Relaxed structures: amorphous W66Si34

A learned potential made each cell by melting and quenching, and DFT then relaxed it at 0 K.

A cell of the glass, with its volume free (34 Si and 66 W atoms), relaxed in r2SCAN:
100
Lattice="11.4523 0 0 0 11.4523 0 0 0 11.4523" pbc="T T T"
Si 10.306 10.731 0.027
W 9.974 1.922 0.146
Si 1.009 2.324 0.19
Si 6.701 4.542 0.266
W 10.199 6.893 0.338
W 4.578 5.946 0.437
W 3.802 8.539 0.479
Si 5.69 1.141 0.584
W 0.664 9.002 0.948
Si 2.43 10.667 1.088
W 3.186 1.612 1.223
W 2.458 4.294 1.197
W 7.4 6.727 1.188
W 7.589 2.433 1.337
W 9.182 4.48 1.503
W 8.392 0.003 1.819
Si 5.004 3.463 1.8
Si 7.062 9.162 1.93
W 0.07 0.451 1.955
W 4.921 10.525 2.048
Si 0.149 5.246 2.052
W 9.759 9.247 2.135
W 2.549 6.697 2.231
Si 1.109 2.661 2.646
Si 4.984 7.803 2.567
Si 9.443 6.797 2.723
W 5.42 1.331 3.242
W 2.795 9.128 3.234
W 4.754 5.417 3.303
W 2.607 0.345 3.434
W 7.151 4.254 3.397
W 10.135 3.028 3.524
W 0.324 7.446 3.454
Si 7.856 1.756 3.747
Si 0.389 10.075 3.725
W 3.327 3.007 3.766
W 7.202 7.242 3.784
W 9.713 0.105 4.119
W 7.213 10.031 4.24
W 1.128 4.739 4.345
Si 4.737 10.579 4.604
W 9.19 5.489 4.744
W 0.648 1.481 4.834
W 9.765 8.67 4.776
Si 5.629 3.145 5.229
W 5.032 8.018 5.236
Si 3.639 4.947 5.398
W 2.421 7.119 5.353
W 6.591 0.829 5.735
W 2.368 10.419 5.735
W 3.952 1.232 5.905
W 8.358 3.05 5.872
Si 0.624 8.603 5.929
W 6.338 5.456 6.011
Si 2.156 3.019 6.123
W 11.099 6.391 6.164
W 11.086 10.763 6.191
W 11.068 3.764 6.446
W 7.854 7.925 6.38
Si 8.534 10.487 6.359
Si 9.969 1.43 6.721
W 5.783 10.13 7.032
Si 1.641 5.125 7.235
Si 3.556 8.714 7.254
W 8.617 5.404 7.544
W 3.961 6.244 7.454
W 0.939 1.235 7.632
W 4.229 3.589 7.631
W 10.142 8.512 7.71
Si 6.739 3.375 7.754
W 7.779 0.93 8.083
W 5.989 7.686 8.139
W 3.134 11.092 8.211
W 1.506 7.42 8.274
Si 0.756 10.071 8.292
W 5.191 1.29 8.451
Si 7.869 9.691 8.583
W 9.714 2.994 8.851
Si 0.71 3.415 8.875
W 10.94 5.842 8.938
W 10.096 11.36 8.928
W 5.808 5.231 9.327
Si 2.72 1.912 9.448
Si 4.754 9.52 9.377
W 8.459 7.313 9.468
W 2.633 4.781 9.673
Si 3.718 7.093 9.771
Si 11.159 8.301 10.015
W 7.325 2.712 10.13
W 2.245 9.201 10.068
Si 8.806 4.935 10.279
W 0.991 0.133 10.469
Si 8.163 0.369 10.648
W 4.535 3.177 10.689
Si 6.121 7.667 10.69
W 4.01 11.438 10.728
W 11.296 4.361 11.108
W 1.495 6.654 11.192
W 8.273 9.281 11.175
Si 6.039 10.143 11.314

A cell of the glass, with its volume free (34 Si and 66 W atoms), relaxed in r2SCAN:
100
Lattice="11.4594 0 0 0 11.4594 0 0 0 11.4594" pbc="T T T"
Si 6.122 4.558 0.112
W 8.344 5.93 0.111
Si 6.428 9.652 0.115
W 5.168 0.38 0.311
W 10.995 1.591 0.27
W 8.403 11.296 0.418
Si 3.222 7.499 0.495
W 2.169 0.33 0.749
W 1.224 5.938 0.661
W 5.908 7.229 0.731
W 8.443 3.12 0.842
Si 9.582 9.111 0.821
W 1.086 8.973 0.937
Si 3.683 2.515 1.089
W 3.999 9.613 1.375
W 4.004 5.171 1.523
Si 0.048 3.747 1.576
Si 11.297 10.981 1.875
Si 7.107 1.03 2.349
Si 9.598 1.153 2.26
W 5.801 3.128 2.265
Si 11.102 7.353 2.297
W 9.809 5.269 2.413
W 1.251 1.835 2.544
Si 7.549 7.93 2.537
W 7.149 5.406 2.629
W 6.375 10.097 2.585
W 4.18 0.734 2.838
Si 1.839 4.868 2.921
W 2.237 7.455 2.876
W 9.094 10.019 3.11
W 4.889 7.514 3.228
W 2.009 10.492 3.206
W 8.638 2.932 3.591
W 3.382 3.074 3.902
Si 4.881 5.07 3.853
Si 4.339 10.046 3.948
W -0.001 9.021 4.142
W 11.444 3.655 4.219
W 9.214 7.272 4.19
W 11.041 0.587 4.302
W 0.483 6.251 4.644
Si 2.214 0.985 4.687
W 8.24 0.485 4.828
W 5.928 1.692 4.785
Si 6.919 3.961 4.924
Si 2.588 8.844 4.99
Si 7.648 9.171 4.985
W 6.51 6.459 5.167
W 9.243 4.992 5.608
W 3.351 6.618 5.561
Si 9.837 2.303 5.744
Si 2.109 4.448 5.741
W 5.349 8.87 5.825
W 1.145 10.671 6.029
W 9.839 9.833 6.128
Si 3.527 2.259 6.229
Si 4.361 11.19 6.246
W 4.815 4.299 6.261
Si 10.264 7.212 6.391
W 0.895 2.362 6.545
Si 6.66 10.953 6.719
W 1.024 8.089 6.796
W 7.883 7.515 7.068
W 8.125 1.33 7.426
W 0.291 5.397 7.375
W 7.253 4.547 7.475
W 5.114 6.554 7.616
W 3.375 9.112 7.615
W 5.419 1.696 7.74
W 2.584 0.571 7.829
W 11.002 0.625 7.864
W 9.776 3.382 7.929
Si 2.661 6.538 8.092
W 2.856 3.821 8.247
Si 6.247 8.908 8.226
Si 0.993 10.032 8.463
W 10.477 8.37 8.603
Si 9.165 10.556 8.62
W 9.374 6.046 8.747
Si 0.492 2.975 9.012
Si 4.592 11.011 8.974
Si 5.295 3.972 9.096
W 6.921 11.085 9.429
W 6.687 6.35 9.613
Si 1.23 5.319 9.718
Si 8.125 3.992 9.824
W 1.514 7.863 9.846
Si 1.195 0.859 9.929
W 9.252 1.527 9.877
W 3.688 1.769 9.989
W 4.65 8.431 10.037
W 8.197 8.602 10.059
W 3.871 5.754 10.31
W 2.677 10.218 10.315
W 6.578 2.12 10.455
W 11.032 10.398 10.594
W 10.487 4.285 10.769
W 10.587 7.192 11.124
W 1.824 3.271 11.158

A cell of the glass, with its volume free (34 Si and 66 W atoms), relaxed in r2SCAN:
100
Lattice="11.4562 0 0 0 11.4562 0 0 0 11.4562" pbc="T T T"
W 5.087 2.486 0.11
W 0.302 11.145 0.355
Si 5.414 11.359 0.386
W 2.848 0.216 0.65
W 11.231 8.336 0.938
W 0.673 2.674 0.98
W 7.179 9.611 1.033
W 7.63 1.93 1.135
W 2.691 6.933 1.1
W 6.925 4.932 1.178
W 9.428 3.961 1.272
Si 2.254 9.357 1.407
Si 3.135 2.738 1.594
Si 4.317 4.994 1.788
Si 5.913 7.526 1.813
W 11.295 5.798 1.871
W 8.582 7.202 1.868
Si 9.609 9.92 2.079
W 10.21 1.031 2.26
W 4.765 9.741 2.337
W 4.901 1.193 2.633
Si 7.45 0.368 3.048
W 0.616 10.382 2.985
Si 6.653 3.201 3.06
W 2.012 4.709 3.051
W 1.309 7.66 3.231
W 1.687 1.723 3.334
Si 2.962 11.117 3.32
W 11.119 3.392 3.433
W 8.894 5.034 3.642
W 5.966 5.674 3.559
Si 3.645 6.819 3.562
W 7.608 9.431 3.628
W 10.196 7.953 3.869
W 4.258 3.516 3.984
W 8.706 2.268 4.254
Si 7.818 7.128 4.489
Si 5.379 10.765 4.518
W 9.858 10.93 4.486
W 5.48 8.143 4.673
W 11.373 5.621 4.779
W 3.003 9.169 4.803
Si 3.597 1.402 5.133
W 6.213 1.591 5.144
Si 11.195 1.561 5.116
Si 0.487 9.252 5.218
Si 6.582 4.228 5.383
Si 7.659 11.114 5.633
W 1.88 3.414 5.654
W 2.022 6.703 5.718
W 1.587 0.081 5.798
W 4.233 5.408 5.807
Si 10.072 3.639 5.961
Si 9.072 8.928 5.974
W 9.106 5.972 6.339
W 6.609 6.831 6.702
W 9.129 1.316 6.877
W 4.711 2.983 6.869
W 11.06 7.659 6.918
W 4.104 11.035 6.855
W 4.09 7.875 7.119
Si 6.382 9.519 7.077
W 10.851 10.601 7.279
W 7.639 3.522 7.406
W 1.778 9.195 7.422
W 0.251 4.894 7.479
W 0.394 2.23 7.622
W 6.578 0.649 7.731
Si 2.802 1.736 7.729
Si 1.733 6.857 8.336
W 8.403 8.285 8.311
W 2.606 4.343 8.4
W 5.418 5.27 8.366
Si 8 5.759 8.699
Si 8.675 10.861 8.673
Si 9.62 2.925 8.805
Si 10.392 6.422 8.859
Si 5.748 7.905 8.892
Si 3.894 9.648 9.042
W 1.773 11.241 9.022
Si 5.652 2.853 9.115
W 10.737 0.676 9.424
W 4.524 0.681 9.504
W 10.916 9.055 9.542
W 6.587 10.076 9.796
W 3.681 6.614 9.858
Si 7.135 1.184 10.225
W 2.056 2.142 10.239
W 11.405 4.146 10.197
W 7.601 3.894 10.251
W 1.88 8.855 10.422
Si 5.113 4.853 10.84
Si 0.768 6.513 10.878
W 6.716 6.964 10.882
Si 8.81 8.56 10.932
W 9.432 6.13 11.03
Si 9.858 2.057 11.247
W 9.051 11.088 11.259
W 2.477 4.534 11.377
W 4.55 8.714 11.362

A cell of the glass, with its volume free (34 Si and 66 W atoms), relaxed in r2SCAN:
100
Lattice="11.4418 0 0 0 11.4418 0 0 0 11.4418" pbc="T T T"
W 5.999 6.045 0.08
Si 7.483 0.471 0.262
W 11.146 3.324 0.304
W 1.6 7.386 0.629
W 4.297 8.477 0.571
W 6.754 3.622 0.973
Si 3.652 5.491 0.986
W 2.412 2.95 1.105
Si 10.072 1.189 1.224
W 3.599 0.001 1.624
Si 6.641 7.98 1.638
Si 5.897 10.517 1.55
Si 4.757 2.401 1.667
W 11.283 10.334 1.786
Si 1.487 5.124 1.919
W 9.071 8.362 1.904
Si 2.332 9.343 2.034
W 10.59 5.792 2.09
W 9.212 3.308 2.253
W 8.335 10.858 2.327
Si 1.286 1.007 2.352
Si 7.275 1.644 2.494
W 8.039 5.745 2.51
W 5.456 6.083 2.81
W 2.922 7.013 3.024
W 0.309 8.006 3.05
W 0.47 3.295 3.25
W 4.727 8.997 3.151
W 3.391 4.425 3.553
W 3.397 1.779 3.689
W 6.035 3.451 3.684
W 10.597 0.876 3.777
W 5.697 0.3 4.046
W 7.24 8.4 3.981
Si 3.279 10.753 4.043
Si 9.611 7.193 4.187
Si 0.678 10.196 4.186
W 9.661 9.839 4.449
W 0.714 5.737 4.624
W 9.589 3.95 4.818
W 8.218 1.236 4.874
Si 1.302 1.384 4.862
Si 5.085 7.343 5.022
W 7.605 5.938 5.123
W 2.435 8.551 5.059
Si 1.944 3.644 5.484
Si 3.046 6.023 5.578
Si 7.478 10.245 5.604
W 5.008 9.758 5.802
Si 7.159 3.315 5.873
W 4.439 2.657 5.976
W 11.297 8.367 6.032
Si 10.541 1.849 6.142
W 5.312 5.092 6.131
Si 10.257 5.976 6.242
W 3.227 0.271 6.298
W 0.462 11.159 6.476
W 8.764 8.063 6.722
W 6.339 0.714 6.83
W 0.074 4.007 7.244
Si 6.552 7.183 7.156
W 9.265 11.064 7.194
Si 2.18 9.406 7.347
Si 1.579 1.955 7.432
W 1.379 6.577 7.355
W 4.09 7.626 7.432
W 8.156 5.061 7.549
W 8.721 2.444 7.622
W 3.096 4.417 7.884
W 6.707 9.574 8.042
W 6.1 3.061 8.191
Si 4.361 10.482 8.171
W 3.96 1.638 8.546
W 11.354 9.366 8.512
W 10.291 6.569 8.645
W 10.847 1.151 8.828
W 5.501 5.599 8.778
Si 8.984 9.245 9.116
W 1.934 11.346 9.086
W 7.751 0.339 9.199
Si 10.272 3.974 9.37
W 7.784 7.038 9.513
W 1.624 2.922 9.737
Si 0.933 7.352 9.683
Si 5.38 8.042 9.723
W 2.854 8.896 9.696
Si 7.235 4.394 10.024
W 3.32 6.302 10.011
Si 5.945 1.879 10.469
W 5.111 10.815 10.513
W 4.224 3.76 10.595
W 8.687 2.458 10.669
Si 3.342 1.235 10.917
Si 0.795 9.735 10.902
Si 0.112 5.622 11.04
W 9.738 10.827 10.981
W 10.33 7.99 11.124
W 7.342 9.302 11.064
W 0.845 0.801 11.363
W 8.995 5.44 11.367

A cell of the glass, with its volume free (34 Si and 66 W atoms), relaxed in r2SCAN:
100
Lattice="11.4581 0 0 0 11.4581 0 0 0 11.4581" pbc="T T T"
W 6.946 4.231 0.021
W 2.106 9.241 0.176
Si 3.828 11.303 0.298
W 5.413 2.012 0.421
Si 8.535 10.484 0.403
Si 5.355 6.269 0.627
W 10.982 10.141 0.783
W 11.17 1.661 0.921
W 6.214 10.907 0.933
W 8.374 1.635 1.028
W 2.379 2.311 1.132
W 3.05 6.993 1.254
Si 11.128 6.508 1.492
Si 6.549 8.361 1.535
Si 2.468 4.712 1.846
W 9.126 8.292 1.783
W 9.562 4.105 1.854
Si 7.698 6.078 1.859
W 1.766 11.234 1.876
W 4.848 4.182 2.195
W 4.256 9.569 2.333
Si 7.165 3.251 2.427
W 0.926 8.521 2.355
Si 0.497 3.466 2.511
W 3.982 1.118 2.783
Si 6.76 0.893 2.936
W 9.008 11.076 2.865
Si 10.015 1.968 3.134
W 5.4 6.998 3.359
W 1.062 5.826 3.495
W 9.793 6.543 3.626
Si 2.979 7.899 3.62
Si 11.436 10.575 3.628
W 6.891 9.596 3.652
W 1.115 1.383 3.93
W 2.718 3.534 4.065
W 7.516 4.97 4.165
W 2.584 10.401 4.411
W 5.704 2.58 4.541
Si 4.904 4.913 4.618
W 9.61 9.155 4.639
W 10.74 3.781 4.747
Si 7.627 7.418 4.66
W 5.216 11.287 4.702
W 0.721 8.202 4.954
W 9.989 0.892 5.369
Si 3.338 1.49 5.448
Si 8.246 2.778 5.37
W 2.956 6.327 5.374
W 4.739 8.712 5.415
Si 7.791 11.223 5.371
Si 11.116 6.08 5.627
Si 1.375 4.601 6.242
W 0.562 10.742 6.154
W 5.815 6.527 6.312
W 8.924 5.478 6.524
W 0.949 2.242 6.559
W 3.911 3.926 6.732
W 7.944 8.826 6.714
W 5.704 1.443 6.949
W 6.622 4.197 6.857
Si 10.727 8.599 6.908
W 3.732 10.856 6.947
W 2.276 8.726 7.161
Si 6.16 10.442 7.205
W 9.677 3.094 7.46
Si 3.508 6.505 7.68
W 0.788 6.654 7.692
Si 10.632 0.817 7.808
W 8.162 0.31 7.852
W 3.163 1.734 8.065
Si 1.376 0.023 8.323
Si 7.204 7.04 8.286
W 5.071 8.54 8.388
Si 7.529 2.509 8.518
Si 9.562 9.858 8.481
W 2.236 4.392 8.838
W 9.599 7.256 8.762
Si 10.887 4.765 8.954
W 8.059 4.843 9.185
W 5.269 3.155 9.284
W 5.27 5.747 9.299
W 0.396 9.29 9.315
W 3.114 10.113 9.446
W 5.25 0.12 9.519
W 0.605 2.243 9.612
W 7.339 9.649 9.657
W 2.705 7.154 9.973
W 9.968 0.212 10.191
Si 0.28 6.817 10.218
Si 7.452 0.882 10.338
Si 3.268 2.128 10.381
W 9.619 3.121 10.597
Si 1.083 0.042 10.784
W 7.35 7.235 10.848
Si 9.664 8.594 10.777
W 4.873 8.758 11.083
W 3.743 4.516 11.163
W 9.598 5.784 11.19
W 0.735 4.482 11.357
